Relaxed structures from a DFT study of the reaction La-O + H2O → La-OH + H-O of one molecule with one La-O bond in amorphous LaAlO3

They can include metastable forms, forms that only their symmetry keeps from distorting, and reference structures, such as a clean host or a free molecule. Many lattices were held, and may come from another functional. Learned potentials proposed many of the starting structures, and made any amorphous part.

A cell of the film (21 Al, 21 La and 63 O atoms), relaxed in r2SCAN+rVV10:
105
Lattice="11.3335 0.2882 -0.0086 0.2871 11.6971 -0.0425 -0.0135 -0.0481 11.3917" pbc="T T T"
O 6.232 4.036 -0.019
Al 6.632 5.746 0.026
O 0.777 9.91 -0.02
Al 2.522 9.673 0.077
O 3.058 8.032 0.407
Al 10.687 9.237 0.416
La 11.179 1.084 0.648
Al 2.273 3.765 0.564
O 5.251 1.346 0.692
O 8.087 6.333 0.849
O 9.452 3.072 0.932
O 5.426 6.731 0.868
La 10.282 5.276 1.048
O 1.591 5.317 1.058
O 1.114 2.658 1.248
Al 5.392 3.027 1.181
O 3.212 10.841 1.17
O 3.748 3.531 1.458
Al 4.083 7.476 1.731
O 9.234 0.473 2.066
La 5.705 11.02 2.059
O 10.505 9.463 2.224
O 7.659 9.731 2.369
O 4.958 8.771 2.568
Al 9.14 10.611 2.64
O 6.324 3.055 2.672
La 7.165 7.525 2.715
Al 1.833 5.719 2.813
Al 2.465 10.739 2.764
O 0.893 0.22 2.89
O 3.381 6.54 3.017
La 2.501 2.061 3.137
La 8.747 2.632 3.087
O 0.446 6.725 3.131
O 9.459 4.931 3.202
Al 0.325 8.417 3.408
O 1.89 9.226 3.406
O 3.8 11.295 3.763
O 2.112 4.332 3.903
O 6.575 0.501 3.955
Al 6.019 2.154 4.167
O 9.02 10.65 4.446
O 4.378 2.38 4.609
O 5.893 6.989 4.616
O 8.908 7.468 4.587
Al 9.641 5.775 4.712
La 4.443 5.004 4.814
La 4.074 8.843 4.82
O 11.04 9.118 5.068
O 9.771 1.918 5.155
O 7.163 2.908 5.215
La 0.316 11.541 5.162
O 1.672 1.515 5.317
Al 9.272 9.072 5.26
Al 7.407 11.115 5.255
O 11.14 5.657 5.6
O 5.773 10.415 5.687
O 8.592 5.096 5.979
O 3.098 7.039 6.081
La 3.711 0.547 6.221
Al 8.372 2.148 6.206
La 1.329 3.649 6.157
O 7.91 9.441 6.341
O 2.441 10.519 6.474
O 7.489 0.602 6.634
La 7.317 6.848 6.582
O 3.393 4.083 6.66
La 0.736 7.233 6.705
O 5.397 5.622 7.046
Al 4.22 6.892 7.416
O 5.215 8.369 7.449
Al 6.359 9.762 7.39
O 11.08 11.859 7.42
O 8.998 2.544 7.821
O 9.52 7.131 7.755
La 10.052 4.828 7.873
O 5.68 11.308 8.109
Al 6.734 0.785 8.243
O 0.429 2.479 8.227
O 0.899 5.408 8.157
Al 10.418 1.596 8.352
O 3.287 1.784 8.359
La 4.567 3.995 8.624
La 1.419 10.442 8.614
O 6.18 2.374 8.691
O 0.996 8.232 8.737
O 3.712 6.547 9.049
O 7.247 9.232 8.972
Al 1.828 2.213 9.278
O 7.563 0.317 9.707
O 6.687 6.409 9.807
La 8.869 7.442 9.898
O 3.372 9.924 9.949
O 10.126 1.417 10.041
O 9.426 4.936 10.076
La 1.582 6.444 10.121
La 5.159 8.243 10.094
La 4.194 0.336 10.242
O 1.698 0.744 10.232
O 2.404 3.65 10.202
Al 7.694 10.4 10.293
La 8.193 2.7 10.365
O 9.159 9.696 11.024
O 6.133 10.253 11.163
O 10.835 7.501 11.333

A cell of the film with the gas or its products, at a minimum along the reaction's path (21 Al, 2 H, 21 La and 64 O atoms), relaxed in r2SCAN+rVV10:
108
Lattice="11.4109 -0.0648 0.4733 -0.0711 11.2932 -0.0575 0.4808 -0.0543 11.5943" pbc="T T T"
La 0.793 8.623 0.47
H 8.732 7.53 0.692
O 9.388 2.709 0.93
O 5.731 9.465 0.882
La 7.861 9.93 0.942
La 4.49 0.042 0.991
O 7.792 7.409 1.044
Al 1.243 2.454 1.125
O 4.87 2.612 1.311
La 8.187 4.661 1.36
Al 9.816 1.153 1.589
Al 0.503 5.579 1.561
O 2.376 1.231 1.777
O 1.275 4.038 1.91
O 1.595 6.894 2.065
H 7.761 7.147 2.07
La 3.582 4.766 2.228
O 0.531 10.154 2.255
O 4.968 6.729 2.422
O 11.324 1.533 2.553
O 8.777 0.24 2.695
Al 1.186 0.428 2.785
Al 5.703 2.494 2.833
O 10.291 7.994 2.79
O 10.416 5.231 2.936
O 7.141 3.428 3.013
O 5.396 0.854 3.445
O 7.874 6.467 3.358
Al 9.591 6.624 3.59
Al 2.159 7.456 3.651
Al 5.05 7.992 3.665
O 6.246 9.356 3.747
O 3.423 8.677 3.806
O 4.664 3.505 3.889
Al 11.051 9.113 3.899
O 2.7 5.931 4.28
Al 9.051 0.094 4.418
O 0.829 8.34 4.436
O 1.654 0.327 4.451
Al 5.975 10.939 4.473
La 10.901 3.398 4.639
La 6.369 4.933 4.779
O 9.775 9.868 4.809
O 1.797 3.259 4.952
O 9.938 1.393 5.132
O 5.523 7.258 5.21
O 7.554 0.02 5.327
La 3.637 1.875 5.264
O 9.685 6.792 5.343
O 8.653 4.127 5.493
La 7.718 8.432 5.515
Al 2.282 4.87 5.582
La 2.579 9.82 5.899
O 4.869 10.875 5.876
O 0.682 5.329 6.118
Al 8.907 5.578 6.389
O 5.789 3.037 6.512
O 3.599 4.765 6.74
O 7.368 6.273 6.769
La 11.58 0.778 6.91
O 2.528 0.827 6.976
O 2.387 7.835 7.038
O 0.349 9.886 7.01
La 8.024 2.109 7.062
La 11.231 7.569 7.075
O 10.541 2.896 7.205
O 6.633 9.21 7.433
Al 5.479 10.564 7.54
La 4.946 7.111 7.634
Al 4.796 3.878 7.689
Al 11.234 4.371 7.827
O 9.843 5.472 7.848
O 9.187 8.349 8.132
O 6.389 0.545 8.415
O 4.184 9.681 8.364
O 5.568 5.098 8.663
Al 2.031 7.905 8.748
O 9.087 0.727 8.84
O 0.622 3.975 8.805
Al 7.644 8.748 8.835
O 0.552 6.976 8.916
O 3.972 3.037 8.997
O 7.9 3.188 9.198
O 11.688 0.832 9.288
La 2.467 1.278 9.275
La 7.897 5.539 9.355
O 3.387 7.125 9.522
O 6.594 7.563 9.573
La 10.564 10.072 9.633
Al 7.58 0.318 9.713
O 1.775 9.425 9.682
La 2.511 4.862 9.94
Al 3.53 9.731 10.027
O 8.012 9.94 10.06
La 10.283 2.487 10.183
O 3.953 0.091 10.553
La 5.85 3.079 10.682
O 9.76 5.273 10.839
Al 10.963 6.512 10.796
O 1.653 2.665 11.033
O 6.969 0.886 11.254
O 10.483 8.133 11.378
O 6.944 4.947 11.477
O 0.805 6.072 11.503
O 4.087 5.065 11.586
O 3.611 8.977 11.628
La 5.395 7.254 11.653
O 10.349 0.008 11.794

A cell of the film with the gas or its products, at a minimum along the reaction's path (21 Al, 2 H, 21 La and 64 O atoms), relaxed in r2SCAN+rVV10:
108
Lattice="11.4109 -0.0648 0.4733 -0.0711 11.2932 -0.0575 0.4808 -0.0543 11.5943" pbc="T T T"
La 5.078 7.287 0.175
La 0.833 8.539 0.392
O 9.363 2.637 0.902
O 7.625 7.324 0.989
O 5.764 9.475 0.956
La 4.538 0.03 1.067
Al 1.196 2.432 1.051
La 7.935 9.725 1.071
O 4.879 2.602 1.349
La 8.161 4.706 1.345
Al 0.487 5.55 1.482
Al 9.786 1.08 1.578
O 2.352 1.223 1.682
O 1.221 4.002 1.871
O 1.547 6.867 2.047
H 7.493 7.156 1.963
O 0.576 10.12 2.188
La 3.544 4.733 2.253
O 11.304 1.503 2.525
O 4.971 6.674 2.512
O 8.774 0.217 2.747
Al 1.199 0.41 2.729
O 10.171 8.072 2.739
Al 5.731 2.507 2.862
O 10.388 5.282 2.861
O 7.173 3.43 3.044
O 5.413 0.876 3.497
O 7.826 6.408 3.46
Al 9.538 6.66 3.543
Al 2.134 7.441 3.624
Al 5.041 7.982 3.713
O 3.408 8.657 3.776
Al 11.039 9.136 3.833
O 6.233 9.357 3.792
O 4.674 3.521 3.904
O 2.647 5.914 4.281
O 1.678 0.341 4.401
O 0.81 8.353 4.372
Al 9.08 0.121 4.467
La 10.879 3.426 4.548
Al 5.995 10.952 4.511
La 6.388 4.959 4.778
O 9.83 9.904 4.824
O 1.709 3.243 4.915
O 9.932 1.448 5.211
La 3.655 1.923 5.291
O 9.691 6.813 5.305
O 5.484 7.276 5.27
O 7.58 0.006 5.373
O 8.745 4.11 5.564
Al 2.215 4.84 5.57
La 7.737 8.454 5.553
La 2.585 9.862 5.817
O 4.874 10.91 5.903
O 0.644 5.351 6.128
Al 8.919 5.618 6.378
O 5.817 3.021 6.533
O 3.503 4.58 6.729
O 7.359 6.261 6.768
La 11.635 0.869 6.936
O 2.547 0.875 6.989
La 11.212 7.675 7.009
O 2.402 7.905 6.976
O 0.394 9.972 7.004
La 8.033 2.098 7.111
O 6.592 9.2 7.445
O 10.611 2.929 7.549
La 4.93 7.161 7.641
Al 5.475 10.574 7.564
Al 4.781 3.828 7.692
Al 11.19 4.525 7.902
O 9.807 5.611 7.868
O 9.148 8.487 7.991
O 4.182 9.691 8.388
O 6.426 0.516 8.458
O 5.433 5.112 8.675
Al 2.009 8.035 8.678
O 0.443 7.303 8.839
Al 7.641 8.759 8.83
O 9.108 0.721 8.933
O 4.001 2.935 9.005
O 0.429 4.645 9.042
O 7.854 3.178 9.188
O 11.723 0.871 9.332
La 2.531 1.127 9.326
La 7.836 5.512 9.357
O 3.303 7.168 9.469
O 6.603 7.556 9.565
La 10.563 10.091 9.617
O 1.827 9.521 9.716
Al 7.601 0.271 9.778
La 2.716 4.863 9.923
Al 3.607 9.665 10.084
O 8.032 9.891 10.109
La 10.297 2.545 10.183
Al 11.119 6.117 10.513
O 4.071 0.021 10.61
La 5.88 2.971 10.7
O 9.678 5.164 10.839
O 1.638 2.66 10.947
O 6.97 0.896 11.28
O 10.428 7.845 11.285
O 0.878 6.01 11.41
O 6.899 4.889 11.463
O 4.092 5.13 11.643
O 3.641 8.881 11.663
O 10.302 11.122 11.811
H 9.701 7.518 11.869

A cell of the film after the reaction (21 Al, 2 H, 21 La and 64 O atoms), relaxed in r2SCAN+rVV10:
108
Lattice="11.4109 -0.0648 0.4733 -0.0711 11.2932 -0.0575 0.4808 -0.0543 11.5943" pbc="T T T"
La 5.113 7.339 0.189
La 0.844 8.526 0.393
O 9.405 2.849 0.954
O 7.599 7.401 0.99
O 5.752 9.512 0.951
La 7.946 9.857 0.994
La 4.506 0.027 1.051
Al 1.236 2.436 1.058
O 4.865 2.595 1.322
La 8.14 4.846 1.344
Al 0.468 5.54 1.495
Al 9.746 1.25 1.567
O 2.358 1.214 1.719
O 1.233 4.006 1.874
O 1.555 6.842 2.048
H 7.468 7.293 1.965
O 0.555 10.119 2.173
La 3.546 4.755 2.25
O 11.308 1.525 2.499
O 4.979 6.673 2.524
O 8.782 0.296 2.703
Al 1.174 0.404 2.726
Al 5.72 2.516 2.835
O 10.255 7.997 2.762
O 10.387 5.256 2.895
O 7.136 3.485 2.997
O 5.416 0.878 3.467
O 7.835 6.456 3.509
Al 9.558 6.643 3.58
Al 2.115 7.426 3.633
Al 5.023 7.977 3.726
O 3.388 8.642 3.787
Al 11.046 9.119 3.832
O 6.21 9.345 3.798
O 4.651 3.508 3.888
O 2.633 5.903 4.295
Al 9.063 0.119 4.421
O 1.65 0.309 4.398
O 0.805 8.349 4.399
La 10.867 3.404 4.509
Al 5.978 10.949 4.489
La 6.371 4.954 4.766
O 9.791 9.889 4.764
O 1.688 3.217 4.892
O 9.927 1.428 5.174
O 7.565 0.019 5.333
La 3.629 1.894 5.252
O 9.708 6.791 5.338
O 5.456 7.265 5.284
O 8.732 4.094 5.534
La 7.728 8.425 5.521
Al 2.203 4.804 5.561
La 2.557 9.829 5.839
O 4.849 10.907 5.873
O 0.644 5.31 6.149
Al 8.911 5.586 6.375
O 5.841 3.029 6.5
O 3.494 4.523 6.706
O 7.353 6.236 6.765
La 11.613 0.838 6.902
O 2.532 0.85 6.964
La 11.198 7.628 7.042
O 2.313 7.869 7.025
O 0.354 9.943 6.987
La 8.031 2.086 7.055
O 6.584 9.2 7.409
O 10.552 2.865 7.498
Al 5.457 10.567 7.528
La 4.899 7.159 7.642
Al 4.791 3.803 7.661
Al 11.166 4.428 7.865
O 9.806 5.543 7.865
O 9.134 8.436 8.003
O 6.384 0.525 8.419
O 4.173 9.671 8.355
O 5.394 5.103 8.66
Al 1.949 7.998 8.733
O 9.068 0.679 8.844
Al 7.615 8.746 8.799
O 4.041 2.898 8.98
O 0.45 4.507 9.002
O 0.358 7.295 8.985
O 7.877 3.163 9.186
O 11.709 0.888 9.298
La 2.52 1.135 9.297
La 7.818 5.519 9.327
O 3.26 7.127 9.476
O 6.565 7.552 9.533
La 10.536 10.11 9.593
Al 7.564 0.258 9.72
O 1.822 9.523 9.701
La 2.82 4.812 9.932
Al 3.6 9.679 10.054
O 7.982 9.891 10.064
La 10.176 2.406 10.197
Al 11.239 5.839 10.415
O 4.07 0.033 10.572
La 5.911 2.956 10.692
O 9.648 5.374 10.827
O 1.767 2.675 10.961
O 7.003 0.903 11.243
O 6.905 4.904 11.431
O 0.823 5.991 11.416
O 4.123 5.16 11.646
O 10.403 8.602 11.56
O 3.658 8.9 11.633
O 10.219 0.21 11.698
H 9.902 7.78 11.736
